Relaxed structures from a DFT study of these cases:
- a 2-atom Ni cluster on graphene
- a single Ni adatom on graphene
- a 3-atom Ni cluster on graphene
- a 4-atom Ni cluster on graphene
- a 5-atom Ni cluster on graphene
- a 6-atom Ni cluster on graphene

They can include metastable forms and reference structures, such as a clean host or a free molecule. Learned potentials proposed many of the starting structures, and made any amorphous part.

A slab (C50Ni3, net moment 2 μB), relaxed in rev-vdW-DF2:
53
Lattice="12.3195 0 0 6.1598 10.669 0 0 0 18.5679" pbc="T T F"
C 8.625 6.406 1.94
C 7.392 7.115 1.95
C 9.857 7.112 1.938
C 9.852 8.532 1.939
C 8.621 9.245 1.949
C 0.001 -0.001 1.995
C 1.23 0.711 1.994
C 3.687 0.705 1.995
C 11.094 0.711 2.018
C 3.678 2.13 2.046
C 11.095 2.134 2.024
C 13.548 2.133 2.013
C 2.457 2.846 2.032
C 12.323 2.847 2.012
C 9.872 2.852 2.038
C 4.922 4.286 2.046
C 7.395 4.288 1.995
C 9.862 4.273 1.984
C 12.321 4.268 2.001
C 14.781 4.269 2.029
C 3.692 4.985 2.032
C 6.16 4.99 1.998
C 8.627 4.987 1.961
C 11.09 4.981 1.975
C 13.552 4.979 2.009
C 6.16 6.407 1.974
C 11.088 6.402 1.955
C 13.552 6.4 2.001
C 16.015 6.405 2.014
C 4.927 7.114 1.994
C 12.319 7.11 1.975
C 14.784 7.109 2.012
C 4.929 8.535 1.995
C 7.39 8.536 1.955
C 12.318 8.527 1.981
C 14.788 8.529 2.024
C 6.16 9.246 1.98
C 11.082 9.239 1.957
C 13.554 9.229 2.034
C 16.018 9.241 2.018
C 8.619 10.666 1.974
C 11.072 10.656 1.988
C 16.024 10.664 2.031
C 6.15 0.696 2.082
C 8.642 0.701 2.065
C 6.147 2.141 2.094
C 8.641 2.132 2.092
C 4.909 2.856 2.079
C 7.4 2.861 2.09
C 13.562 10.654 2.085
Ni 6.752 0.457 4.015
Ni 7.892 2.442 4.026
Ni 5.558 2.463 4.001

A slab (C50Ni3, net moment 2 μB), relaxed in PBEsol:
53
Lattice="12.294 0 0 6.147 10.6469 0 0 0 18.5294" pbc="T T F"
C 4.917 0.001 1.989
C 3.692 0.712 2.003
C 6.145 0.711 1.987
C 8.598 0.708 2.006
C 3.696 2.131 2.008
C 6.149 2.129 1.986
C 8.602 2.128 2
C 2.475 2.849 2.027
C 4.923 2.841 1.99
C 7.377 2.838 1.987
C 9.828 2.843 2.014
C 2.465 4.266 1.997
C 4.922 4.259 1.983
C 7.378 4.258 1.984
C 9.835 4.263 2
C 12.294 4.277 2.026
C 3.692 4.97 1.98
C 6.15 4.967 1.98
C 8.607 4.968 1.987
C 11.062 4.977 2.006
C 13.526 4.978 1.997
C 3.688 6.388 1.974
C 6.149 6.385 1.984
C 8.607 6.387 1.987
C 11.063 6.394 1.99
C 13.523 6.392 1.981
C 4.918 7.094 1.981
C 7.378 7.092 1.991
C 9.834 7.099 1.987
C 12.292 7.101 1.984
C 14.753 7.098 1.975
C 4.915 8.508 1.998
C 7.378 8.51 2.009
C 9.834 8.518 1.989
C 12.291 8.519 1.982
C 14.749 8.516 1.981
C 6.147 9.209 2.029
C 8.606 9.223 2.003
C 11.063 9.228 1.986
C 13.52 9.227 1.984
C 15.976 9.22 1.998
C 8.612 10.643 2.017
C 13.518 10.645 1.99
C 15.966 10.638 2.027
C 1.244 0.702 2.055
C 11.051 0.708 2.071
C 1.244 2.131 2.072
C 11.05 2.138 2.052
C 12.288 2.852 2.07
C 6.153 10.634 2.073
Ni 11.727 0.468 3.954
Ni 12.841 2.397 3.953
Ni 12.239 1.46 5.869

A slab (C50Ni3, net moment 2 μB), relaxed in rev-vdW-DF2:
53
Lattice="12.3195 0 0 6.1598 10.669 0 0 0 18.5679" pbc="T T F"
C 4.927 0.001 1.996
C 1.246 0.703 2.045
C 3.7 0.713 2.005
C 6.158 0.712 1.996
C 8.616 0.71 2.009
C 3.703 2.135 2.01
C 6.161 2.133 1.995
C 8.62 2.132 2.003
C 11.074 2.142 2.042
C 4.933 2.847 1.998
C 7.392 2.844 1.995
C 9.85 2.848 2.011
C 2.478 2.853 2.026
C 2.47 4.273 2
C 4.931 4.268 1.992
C 7.393 4.267 1.993
C 9.855 4.272 2.003
C 12.319 4.285 2.026
C 3.699 4.98 1.988
C 6.162 4.977 1.991
C 8.625 4.979 1.995
C 11.085 4.986 2.009
C 13.553 4.987 2
C 3.696 6.402 1.982
C 6.162 6.398 1.992
C 8.625 6.401 1.995
C 11.086 6.407 1.998
C 13.551 6.405 1.988
C 4.928 7.109 1.988
C 7.393 7.107 1.998
C 9.854 7.114 1.996
C 12.318 7.116 1.992
C 14.783 7.113 1.983
C 4.926 8.527 2.001
C 7.394 8.528 2.011
C 9.854 8.535 1.996
C 12.317 8.537 1.991
C 14.78 8.534 1.988
C 6.16 9.23 2.027
C 8.624 9.242 2.005
C 11.086 9.247 1.994
C 13.548 9.247 1.993
C 16.009 9.241 2.001
C 8.629 10.666 2.014
C 13.546 10.668 1.998
C 16.001 10.661 2.026
C 11.075 0.711 2.07
C 1.245 2.134 2.07
C 12.314 2.856 2.069
C 6.166 10.658 2.071
Ni 11.744 0.456 4.007
Ni 12.874 2.412 4.006
Ni 12.276 1.453 5.939

A slab (C50Ni4, net moment 2 μB), relaxed in r2SCAN+rVV10:
54
Lattice="12.2745 0 0 6.1372 10.63 0 0 0 18.5" pbc="T T F"
C 11.045 0.711 1.95
C 12.269 2.84 1.949
C 14.735 8.498 1.949
C 15.959 10.628 1.95
C 2.438 0.004 2.035
C 12.266 0.001 1.965
C 1.209 0.718 1.966
C 3.681 0.719 1.978
C 6.154 0.705 2.035
C 8.6 0.708 1.966
C 3.676 2.144 2.019
C 8.6 2.13 1.999
C 11.045 2.127 1.952
C 13.49 2.133 1.952
C 9.822 2.838 1.981
C 2.439 2.851 1.982
C 4.909 4.263 2.037
C 9.82 4.253 2.003
C 12.273 4.254 1.964
C 14.724 4.259 1.981
C 3.68 4.967 1.999
C 6.14 4.965 2.047
C 8.596 4.964 2.035
C 11.047 4.961 1.986
C 13.498 4.964 1.968
C 3.682 6.377 1.986
C 6.134 6.375 2.034
C 8.589 6.374 2.047
C 11.05 6.372 1.999
C 13.505 6.375 1.968
C 4.909 7.086 2.003
C 9.821 7.075 2.037
C 12.279 7.08 1.981
C 14.731 7.084 1.964
C 4.907 8.501 1.981
C 12.291 8.488 1.982
C 6.13 9.209 1.998
C 11.054 9.195 2.019
C 13.513 9.206 1.952
C 15.959 9.211 1.952
C 11.048 10.62 1.978
C 13.521 10.621 1.967
C 6.146 2.14 2.093
C 7.382 2.848 2.054
C 4.91 2.859 2.053
C 7.369 4.258 2.053
C 7.361 7.081 2.053
C 7.347 8.491 2.054
C 9.82 8.48 2.054
C 8.584 9.199 2.093
Ni 5.987 1.345 3.958
Ni 3.757 1.428 3.971
Ni 10.97 9.908 3.974
Ni 8.739 9.992 3.958

A slab (C50Ni4, net moment 2 μB), relaxed in r2SCAN+rVV10:
54
Lattice="12.2745 0 0 6.1372 10.63 0 0 0 18.5" pbc="T T F"
C 3.679 0.688 1.928
C 6.141 0.688 1.923
C 4.91 2.817 1.905
C 4.909 4.269 1.904
C 6.14 6.399 1.927
C 15.953 6.398 1.923
C 4.91 7.105 1.903
C 17.184 8.513 1.932
C 11.048 9.204 1.933
C 11.047 10.612 1.904
C 1.224 0.704 2.024
C 8.596 0.704 2.021
C 11.047 0.707 2.038
C 3.679 2.102 1.955
C 6.139 2.102 1.951
C 3.68 4.985 1.951
C 6.14 4.984 1.954
C 8.596 6.383 2.024
C 11.047 6.38 2.039
C 13.498 6.383 2.021
C 7.37 7.095 1.968
C 9.822 7.088 2.009
C 12.273 7.088 2.007
C 14.726 7.095 1.964
C 7.365 8.506 1.961
C 9.819 8.5 1.96
C 12.275 8.5 1.957
C 14.729 8.507 1.957
C 6.139 9.216 1.959
C 8.592 9.21 1.961
C 13.503 9.211 1.957
C 15.957 9.216 1.957
C 8.587 10.622 1.969
C 13.506 10.622 1.964
C 15.959 10.628 2.006
C 18.409 10.628 2.008
C 8.604 2.116 2.084
C 11.046 2.124 2.084
C 13.489 2.115 2.086
C 2.45 2.824 2.092
C 7.369 2.824 2.088
C 9.824 2.833 2.1
C 12.27 2.833 2.1
C 7.369 4.262 2.092
C 9.823 4.254 2.101
C 12.27 4.254 2.101
C 14.724 4.262 2.089
C 8.604 4.971 2.086
C 11.047 4.963 2.085
C 13.49 4.971 2.085
Ni 4.892 2.44 3.884
Ni 4.916 4.657 3.88
Ni 6.956 3.533 3.961
Ni 2.852 3.561 3.961

A slab (C50Ni4, net moment 2.6 μB), relaxed in r2SCAN+rVV10:
54
Lattice="12.2745 0 0 6.1372 10.63 0 0 0 18.5" pbc="T T F"
C 2.461 0.007 2.001
C 4.913 0.001 1.987
C 7.364 0.002 1.987
C 9.813 0.01 1.998
C 12.274 0.019 2.014
C 1.231 0.716 2.001
C 3.684 0.71 1.99
C 6.137 0.709 1.986
C 8.587 0.713 1.988
C 11.042 0.72 1.997
C 3.681 2.125 1.986
C 6.138 2.124 1.987
C 8.592 2.128 1.987
C 11.046 2.132 1.987
C 13.502 2.129 1.989
C 2.454 2.832 1.985
C 4.908 2.828 1.987
C 7.364 2.832 1.99
C 9.818 2.836 1.986
C 12.274 2.836 1.986
C 4.905 4.241 1.997
C 7.369 4.245 2
C 14.725 4.248 1.986
C 9.822 4.251 1.989
C 12.275 4.252 1.984
C 6.135 4.941 2.014
C 3.674 4.95 1.995
C 8.596 4.953 1.999
C 11.049 4.959 1.986
C 13.499 4.959 1.985
C 6.133 6.36 2.045
C 8.61 6.37 2.013
C 11.054 6.377 1.986
C 13.5 6.377 1.988
C 15.941 6.367 2.013
C 4.895 7.073 2.046
C 7.382 7.081 2.045
C 9.832 7.085 1.996
C 12.276 7.087 1.985
C 14.72 7.085 2
C 7.383 8.51 2.046
C 9.833 8.506 1.996
C 12.277 8.504 1.986
C 14.722 8.505 2.001
C 17.172 8.517 2.047
C 6.132 9.23 2.047
C 8.609 9.221 2.014
C 11.053 9.214 1.987
C 13.5 9.214 1.99
C 15.94 9.223 2.015
Ni 5.489 6.647 4.005
Ni 7.457 7.793 4.005
Ni 5.482 8.92 4.008
Ni 6.144 7.784 5.871

A slab (C50Ni4, net moment 2 μB), relaxed in r2SCAN+rVV10:
54
Lattice="12.2745 0 0 6.1372 10.63 0 0 0 18.5" pbc="T T F"
C 2.452 0.001 1.947
C 3.679 0.707 1.939
C 6.131 0.702 1.946
C 9.824 7.096 1.944
C 9.82 8.509 1.93
C 8.592 9.216 1.939
C 11.048 9.213 1.931
C 11.042 10.627 1.93
C 0 0 1.995
C 1.227 0.709 1.977
C 8.594 0.689 2.027
C 11.05 0.704 2.02
C 1.227 2.125 1.994
C 3.675 2.122 1.964
C 6.12 2.111 1.966
C 11.054 2.122 2.037
C 2.453 2.835 1.991
C 4.9 2.828 1.981
C 7.355 2.818 2.046
C 12.281 2.835 2.02
C 4.891 4.246 2.038
C 12.282 4.252 2.022
C 14.727 4.251 2.015
C 3.677 4.96 2.036
C 8.6 4.978 2.044
C 11.064 4.97 2.023
C 13.506 4.963 2.013
C 6.134 6.396 2.048
C 8.596 6.399 1.965
C 11.054 6.384 1.973
C 13.504 6.378 2.002
C 15.954 6.38 2.037
C 4.906 7.093 2.04
C 7.366 7.099 1.985
C 12.28 7.089 1.971
C 14.731 7.086 2.015
C 7.364 8.51 1.967
C 12.275 8.504 1.951
C 14.73 8.502 2.005
C 17.184 8.506 2.019
C 6.137 9.215 1.994
C 13.503 9.209 1.974
C 15.957 9.209 2.017
C 13.5 10.62 1.977
C 15.961 10.622 2.025
C 8.599 2.11 2.066
C 9.837 2.825 2.07
C 7.351 4.259 2.056
C 9.835 4.254 2.067
C 6.122 4.97 2.062
Ni 7.984 2.578 3.992
Ni 6.81 4.578 3.994
Ni 9.105 4.551 4.012
Ni 7.972 3.888 5.855

A slab (C50Ni4, net moment 2 μB), relaxed in r2SCAN+rVV10:
54
Lattice="12.2745 0 0 6.1372 10.63 0 0 0 18.5" pbc="T T F"
C 7.363 0.002 1.944
C 9.813 0.006 1.932
C 8.588 0.712 1.913
C 11.045 0.718 1.932
C 6.138 2.123 1.944
C 8.593 2.126 1.897
C 11.047 2.131 1.913
C 7.366 2.829 1.913
C 9.82 2.835 1.897
C 12.274 2.838 1.944
C 7.366 4.243 1.931
C 9.824 4.249 1.913
C 8.598 4.955 1.932
C 11.049 4.959 1.944
C 4.913 0.002 2.007
C 12.272 0.022 1.99
C 1.229 0.719 2.003
C 3.687 0.714 2.023
C 6.136 0.708 1.96
C 3.683 2.127 1.999
C 13.501 2.131 1.976
C 2.454 2.833 2
C 4.91 2.83 1.976
C 2.451 4.246 2.023
C 4.908 4.241 2.003
C 12.276 4.253 1.96
C 6.14 4.939 1.99
C 13.499 4.959 2.007
C 8.61 6.365 1.99
C 11.051 6.375 1.976
C 13.495 6.377 2.023
C 9.83 7.082 2.003
C 12.273 7.087 2
C 12.276 8.504 2
C 14.719 8.509 2.003
C 11.053 9.214 2.023
C 13.498 9.216 1.976
C 15.94 9.226 1.99
C 2.461 0.017 2.058
C 3.676 4.943 2.059
C 6.148 6.357 2.091
C 15.936 6.366 2.12
C 7.377 7.066 2.092
C 14.711 7.09 2.059
C 9.838 8.5 2.058
C 17.172 8.524 2.092
C 6.126 9.234 2.091
C 8.613 9.224 2.119
C 4.898 7.08 2.156
C 7.376 8.511 2.156
Ni 4.373 6.775 4.013
Ni 7.902 8.816 4.012
Ni 6.687 6.846 4.119
Ni 5.588 8.745 4.119

A slab (C50Ni4, net moment 2.2 μB), relaxed in r2SCAN+rVV10:
54
Lattice="12.2745 0 0 6.1372 10.63 0 0 0 18.5" pbc="T T F"
C 7.361 2.844 1.948
C 7.364 4.258 1.934
C 6.136 4.96 1.934
C 8.592 4.965 1.943
C 6.142 6.375 1.935
C 4.915 7.079 1.95
C 7.368 7.085 1.944
C 4.902 0.001 2.024
C 9.832 0.007 2.047
C 1.234 0.709 2.032
C 3.679 0.711 2.013
C 6.12 0.717 2.027
C 8.583 0.725 2.042
C 1.23 2.127 2.029
C 3.68 2.127 2
C 6.13 2.132 1.976
C 8.588 2.147 1.968
C 11.051 2.144 2.037
C 2.453 2.834 2.009
C 4.905 2.837 1.972
C 9.819 2.847 1.982
C 12.277 2.84 2.032
C 2.454 4.25 2
C 4.909 4.252 1.952
C 9.82 4.259 1.967
C 12.274 4.255 2.014
C 3.682 4.956 1.972
C 11.048 4.963 1.993
C 13.502 4.957 2.013
C 3.684 6.369 1.977
C 8.595 6.38 1.951
C 11.047 6.379 1.997
C 13.498 6.371 2.025
C 9.82 7.087 1.98
C 12.272 7.082 2.023
C 14.728 7.067 2.027
C 4.926 8.489 1.969
C 7.371 8.501 1.968
C 9.82 8.504 1.997
C 12.268 8.5 2.041
C 6.147 9.206 1.983
C 8.595 9.212 1.993
C 11.041 9.213 2.023
C 15.967 9.197 2.043
C 6.155 10.624 2.037
C 8.594 10.629 2.014
C 7.349 0.002 2.071
C 11.062 0.717 2.052
C 14.723 8.489 2.071
C 13.485 9.203 2.073
Ni 8.1 0.321 4.011
Ni 10.406 0.34 3.989
Ni 15.37 8.984 4.012
Ni 15.386 10.305 5.862

A slab (C50Ni4, net moment 2.5 μB), relaxed in r2SCAN+rVV10:
54
Lattice="12.2745 0 0 6.1372 10.63 0 0 0 18.5" pbc="T T F"
C 2.459 0.007 2.001
C 4.911 0.001 1.985
C 7.362 0.001 1.986
C 9.812 0.01 1.997
C 12.273 0.02 2.016
C 1.231 0.717 2.001
C 3.684 0.71 1.989
C 6.137 0.708 1.984
C 8.587 0.713 1.986
C 11.042 0.72 1.997
C 3.681 2.124 1.984
C 6.136 2.123 1.986
C 8.591 2.128 1.985
C 11.046 2.133 1.985
C 13.502 2.129 1.988
C 2.455 2.833 1.984
C 4.908 2.828 1.985
C 7.364 2.832 1.989
C 9.818 2.836 1.984
C 12.274 2.837 1.984
C 4.905 4.24 1.996
C 7.369 4.244 2.001
C 14.725 4.248 1.984
C 9.822 4.251 1.988
C 12.275 4.252 1.983
C 6.137 4.941 2.015
C 3.676 4.951 1.995
C 8.597 4.954 2
C 11.049 4.96 1.984
C 13.501 4.96 1.984
C 6.133 6.36 2.05
C 8.61 6.369 2.014
C 11.053 6.376 1.984
C 13.5 6.377 1.988
C 15.941 6.367 2.015
C 7.383 7.082 2.05
C 9.833 7.085 1.995
C 12.277 7.087 1.984
C 14.722 7.086 2
C 9.832 8.505 1.996
C 12.276 8.503 1.984
C 14.721 8.505 2.001
C 8.61 9.222 2.016
C 11.053 9.214 1.985
C 13.5 9.214 1.989
C 15.941 9.224 2.017
C 4.897 7.074 2.051
C 7.383 8.509 2.051
C 17.171 8.517 2.053
C 6.133 9.231 2.053
Ni 5.488 6.647 4.009
Ni 7.457 7.792 4.009
Ni 5.482 8.923 4.013
Ni 6.144 7.784 5.877

A slab (C50Ni4, net moment 2 μB), relaxed in PBEsol:
54
Lattice="12.294 0 0 6.147 10.6469 0 0 0 18.5294" pbc="T T F"
C 7.374 0.002 1.936
C 9.828 0.007 1.932
C 8.602 0.713 1.905
C 11.062 0.719 1.932
C 6.147 2.127 1.936
C 8.606 2.13 1.885
C 11.064 2.135 1.905
C 7.377 2.834 1.905
C 9.835 2.839 1.885
C 12.294 2.842 1.936
C 7.379 4.249 1.932
C 9.84 4.256 1.905
C 8.613 4.962 1.932
C 11.067 4.967 1.936
C 4.92 0.002 2.004
C 12.291 0.023 2.003
C 1.231 0.721 2.01
C 3.693 0.716 2.024
C 6.146 0.709 1.951
C 3.689 2.131 1.997
C 13.523 2.134 1.973
C 2.458 2.838 1.997
C 4.918 2.834 1.973
C 4.916 4.247 2.01
C 12.295 4.259 1.951
C 14.748 4.253 2.024
C 6.15 4.946 2.003
C 13.521 4.967 2.004
C 8.624 6.375 2.003
C 11.069 6.385 1.973
C 13.516 6.387 2.024
C 9.846 7.094 2.01
C 12.292 7.098 1.997
C 12.296 8.517 1.997
C 14.742 8.522 2.01
C 11.072 9.229 2.024
C 13.519 9.23 1.973
C 15.964 9.241 2.003
C 2.465 0.019 2.07
C 3.682 4.95 2.07
C 6.156 6.365 2.117
C 15.959 6.375 2.139
C 7.392 7.078 2.117
C 14.733 7.102 2.07
C 9.855 8.514 2.07
C 17.196 8.537 2.117
C 8.629 9.241 2.139
C 6.138 9.25 2.117
C 4.905 7.091 2.171
C 7.389 8.525 2.171
Ni 4.388 6.792 4.008
Ni 7.907 8.824 4.008
Ni 6.699 6.853 4.089
Ni 5.595 8.763 4.089

A slab (C50Ni4, net moment 2 μB), relaxed in rev-vdW-DF2:
54
Lattice="12.3195 0 0 6.1598 10.669 0 0 0 18.5679" pbc="T T F"
C 7.391 0.002 1.945
C 9.85 0.005 1.939
C 8.621 0.715 1.916
C 11.086 0.719 1.939
C 6.161 2.132 1.945
C 8.625 2.135 1.898
C 11.087 2.138 1.915
C 7.393 2.841 1.915
C 9.856 2.846 1.898
C 12.319 2.848 1.945
C 7.392 4.26 1.939
C 9.858 4.266 1.916
C 8.628 4.973 1.939
C 11.089 4.977 1.945
C 4.932 0.002 2.006
C 12.317 0.02 2.005
C 1.234 0.721 2.009
C 3.701 0.716 2.023
C 6.16 0.712 1.96
C 3.696 2.135 1.998
C 13.55 2.138 1.976
C 2.463 2.842 1.998
C 4.928 2.841 1.976
C 2.459 4.261 2.023
C 4.925 4.257 2.009
C 12.321 4.269 1.96
C 6.161 4.96 2.005
C 13.55 4.977 2.006
C 8.64 6.39 2.005
C 11.091 6.398 1.977
C 13.544 6.4 2.023
C 9.866 7.109 2.009
C 12.318 7.114 1.999
C 12.321 8.536 1.999
C 14.773 8.539 2.009
C 11.094 9.248 2.023
C 13.548 9.25 1.976
C 15.999 9.258 2.005
C 2.47 0.017 2.065
C 3.689 4.962 2.065
C 6.168 6.381 2.124
C 15.993 6.389 2.138
C 7.405 7.094 2.125
C 14.765 7.116 2.065
C 9.873 8.531 2.065
C 17.234 8.553 2.125
C 6.151 9.267 2.125
C 8.645 9.258 2.137
C 4.915 7.106 2.182
C 7.404 8.542 2.182
Ni 4.381 6.796 4.053
Ni 7.939 8.852 4.053
Ni 6.717 6.859 4.159
Ni 5.602 8.789 4.159

A slab (C50Ni4, net moment 2 μB), relaxed in PBEsol:
54
Lattice="12.294 0 0 6.147 10.6469 0 0 0 18.5294" pbc="T T F"
C 2.464 0.007 2.009
C 4.92 0.001 1.961
C 7.374 0.002 1.962
C 9.827 0.011 1.999
C 12.292 0.022 2.048
C 1.232 0.718 2.008
C 3.69 0.711 1.97
C 6.147 0.71 1.955
C 8.601 0.714 1.965
C 11.059 0.722 1.999
C 3.686 2.128 1.959
C 6.147 2.127 1.961
C 8.605 2.132 1.959
C 11.063 2.135 1.964
C 13.523 2.132 1.97
C 2.458 2.837 1.958
C 4.916 2.833 1.964
C 7.376 2.837 1.97
C 9.833 2.841 1.959
C 12.294 2.842 1.961
C 4.912 4.246 1.997
C 7.38 4.251 2.008
C 9.837 4.258 1.969
C 12.294 4.259 1.954
C 14.748 4.254 1.963
C 6.145 4.947 2.046
C 3.68 4.958 1.997
C 8.611 4.962 2.007
C 11.067 4.968 1.96
C 13.521 4.967 1.96
C 8.626 6.379 2.046
C 11.071 6.386 1.963
C 13.521 6.387 1.97
C 15.964 6.376 2.047
C 9.848 7.096 1.997
C 12.296 7.099 1.958
C 14.744 7.097 2.008
C 9.849 8.519 1.997
C 12.296 8.517 1.959
C 14.744 8.519 2.009
C 8.626 9.237 2.047
C 11.071 9.229 1.964
C 13.521 9.229 1.97
C 15.964 9.24 2.048
C 6.143 6.367 2.134
C 4.901 7.084 2.135
C 7.397 7.091 2.134
C 7.397 8.525 2.135
C 17.195 8.532 2.137
C 6.143 9.249 2.137
Ni 5.493 6.66 4.028
Ni 7.469 7.805 4.028
Ni 5.49 8.942 4.032
Ni 6.152 7.8 5.892

A slab (C50Ni4, net moment 2 μB), relaxed in rev-vdW-DF2:
54
Lattice="12.3195 0 0 6.1598 10.669 0 0 0 18.5679" pbc="T T F"
C 2.469 0.006 2.011
C 4.93 0.001 1.969
C 7.39 0.002 1.97
C 9.848 0.01 1.998
C 12.318 0.021 2.046
C 1.235 0.718 2.011
C 3.698 0.712 1.977
C 6.16 0.712 1.966
C 8.62 0.716 1.97
C 11.083 0.723 1.997
C 3.694 2.132 1.966
C 6.16 2.132 1.97
C 8.623 2.136 1.966
C 11.086 2.139 1.97
C 13.551 2.136 1.977
C 2.463 2.843 1.965
C 4.926 2.84 1.969
C 7.392 2.843 1.977
C 9.854 2.847 1.966
C 12.319 2.847 1.969
C 4.922 4.256 1.996
C 7.394 4.261 2.01
C 9.858 4.267 1.976
C 12.319 4.267 1.965
C 14.779 4.263 1.969
C 3.688 4.969 1.996
C 6.158 4.958 2.045
C 8.629 4.973 2.009
C 11.09 4.978 1.969
C 13.55 4.978 1.968
C 8.642 6.393 2.045
C 11.093 6.4 1.969
C 13.549 6.4 1.977
C 15.998 6.39 2.045
C 9.868 7.111 1.996
C 12.322 7.114 1.965
C 14.775 7.111 2.01
C 9.868 8.537 1.996
C 12.322 8.535 1.966
C 14.775 8.536 2.011
C 11.093 9.248 1.969
C 13.55 9.248 1.977
C 8.642 9.255 2.046
C 15.998 9.258 2.047
C 6.155 6.381 2.138
C 4.912 7.099 2.139
C 7.411 7.106 2.138
C 7.412 8.542 2.139
C 17.231 8.549 2.14
C 6.155 9.267 2.14
Ni 5.498 6.662 4.076
Ni 7.497 7.821 4.076
Ni 5.494 8.972 4.079
Ni 6.164 7.816 5.96

A slab (C50Ni5, net moment 2 μB), relaxed in r2SCAN+rVV10:
55
Lattice="12.2745 0 0 6.1372 10.63 0 0 0 18.5" pbc="T T F"
C 11.045 2.126 1.95
C 12.271 2.836 1.929
C 12.277 4.25 1.907
C 14.73 4.255 1.926
C 3.682 4.962 1.948
C 11.053 4.955 1.932
C 13.504 4.96 1.894
C 3.682 6.377 1.932
C 11.065 6.363 1.937
C 13.509 6.372 1.885
C 12.286 7.079 1.902
C 14.733 7.085 1.904
C 12.294 8.492 1.949
C 14.733 8.501 1.929
C 9.82 -0.001 1.967
C 12.261 0.004 1.973
C 1.207 0.722 2.006
C 8.599 0.71 2.01
C 11.042 0.712 1.955
C 8.595 2.127 2.023
C 13.494 2.132 1.959
C 3.679 2.15 2.046
C 2.453 2.843 1.969
C 4.911 2.845 2.046
C 9.82 2.835 1.981
C 9.82 4.245 1.985
C 4.908 4.256 2.001
C 7.362 4.25 2.049
C 8.591 4.945 2.044
C 6.135 4.958 2.024
C 6.126 6.372 2.015
C 4.904 7.086 1.969
C 9.831 7.073 2.037
C 9.833 8.502 2.026
C 17.176 8.503 1.968
C 6.116 9.218 2
C 13.511 9.208 1.964
C 15.954 9.214 1.951
C 13.521 10.626 2.041
C 2.437 0.017 2.107
C 6.162 0.72 2.127
C 6.143 2.142 2.091
C 7.369 2.837 2.058
C 8.582 6.365 2.082
C 7.345 7.075 2.059
C 7.341 8.498 2.067
C 8.582 9.209 2.097
C 11.062 9.197 2.058
C 4.926 0.006 2.169
C 3.673 0.73 2.154
Ni 5.496 0.278 4.005
Ni 9.288 6.905 3.972
Ni 8.086 8.819 4.009
Ni 3.161 0.224 4.06
Ni 10.472 8.914 4.135

A slab (C50Ni5, net moment 2 μB), relaxed in r2SCAN+rVV10:
55
Lattice="12.2745 0 0 6.1372 10.63 0 0 0 18.5" pbc="T T F"
C 6.137 6.373 1.915
C 12.275 7.09 1.937
C 12.274 8.507 1.934
C 11.052 9.218 1.947
C 13.498 9.218 1.947
C 2.459 0.005 2.021
C 4.911 0.001 1.966
C 7.364 0.001 1.967
C 9.815 0.005 2.022
C 1.23 0.713 2.041
C 3.686 0.711 1.997
C 6.138 0.707 1.967
C 8.59 0.711 1.998
C 11.046 0.714 2.042
C 1.224 2.123 2.033
C 3.679 2.12 2.009
C 6.137 2.116 1.981
C 8.595 2.12 2.01
C 11.049 2.123 2.034
C 2.451 2.828 2.027
C 4.909 2.821 1.998
C 7.365 2.821 1.998
C 9.824 2.828 2.028
C 12.275 2.833 2.029
C 4.905 4.227 2.009
C 7.369 4.227 2.01
C 9.837 4.239 2.027
C 12.274 4.25 1.999
C 14.711 4.238 2.025
C 3.671 4.944 2.045
C 6.137 4.944 1.983
C 8.603 4.944 2.046
C 11.054 4.958 1.989
C 13.495 4.958 1.988
C 8.61 6.379 2.031
C 11.053 6.381 1.954
C 13.495 6.38 1.955
C 15.938 6.379 2.031
C 4.907 7.097 1.979
C 7.368 7.096 1.979
C 9.841 7.097 1.966
C 14.708 7.097 1.968
C 7.373 8.522 2.045
C 9.831 8.511 1.963
C 14.718 8.51 1.964
C 17.176 8.522 2.045
C 8.609 9.228 2.012
C 15.941 9.228 2.012
C 12.274 0.014 2.058
C 6.138 9.237 2.068
Ni 6.134 5.609 3.93
Ni 3.852 5.688 3.908
Ni 8.418 5.689 3.909
Ni 5.015 7.738 3.96
Ni 7.257 7.738 3.96

A slab (C50Ni5), relaxed in r2SCAN+rVV10:
55
Lattice="12.2745 0 0 6.1372 10.63 0 0 0 18.5" pbc="T T F"
C 1.23 0.708 1.95
C 11.054 0.702 1.948
C 3.678 4.964 1.933
C 6.126 6.385 1.915
C 15.954 6.38 1.905
C 4.902 7.091 1.889
C 14.729 7.087 1.928
C 7.359 8.51 1.938
C 14.729 8.502 1.935
C 17.182 8.505 1.891
C 6.135 9.215 1.907
C 15.956 9.209 1.913
C 6.141 10.629 1.926
C 15.958 10.621 1.949
C 2.455 0.002 1.98
C 3.68 0.709 2.018
C 8.595 0.684 2.017
C 1.233 2.123 1.957
C 3.676 2.126 2.01
C 11.066 2.113 1.999
C 2.454 2.836 1.969
C 4.89 2.838 2.042
C 12.287 2.831 1.977
C 12.296 4.247 2.008
C 2.458 4.251 1.954
C 4.901 4.257 1.971
C 6.117 4.972 1.966
C 13.51 4.961 1.972
C 13.508 6.379 1.969
C 7.347 7.101 1.95
C 12.285 7.092 2.013
C 9.821 8.521 2.038
C 12.277 8.507 2.012
C 8.591 9.22 1.986
C 11.049 9.215 2.036
C 13.502 9.208 1.983
C 11.044 10.629 2.046
C 13.501 10.62 2.024
C 6.131 0.692 2.076
C 6.114 2.115 2.125
C 8.603 2.103 2.13
C 9.836 2.816 2.094
C 7.349 4.268 2.086
C 9.832 4.253 2.118
C 8.579 4.963 2.07
C 11.07 4.967 2.088
C 8.581 6.394 2.06
C 11.067 6.391 2.068
C 9.829 7.101 2.088
C 7.35 2.827 2.17
Ni 6.795 2.532 4.004
Ni 10.38 4.644 4.03
Ni 9.187 6.563 3.997
Ni 9.13 2.598 4.065
Ni 7.968 4.527 4.133
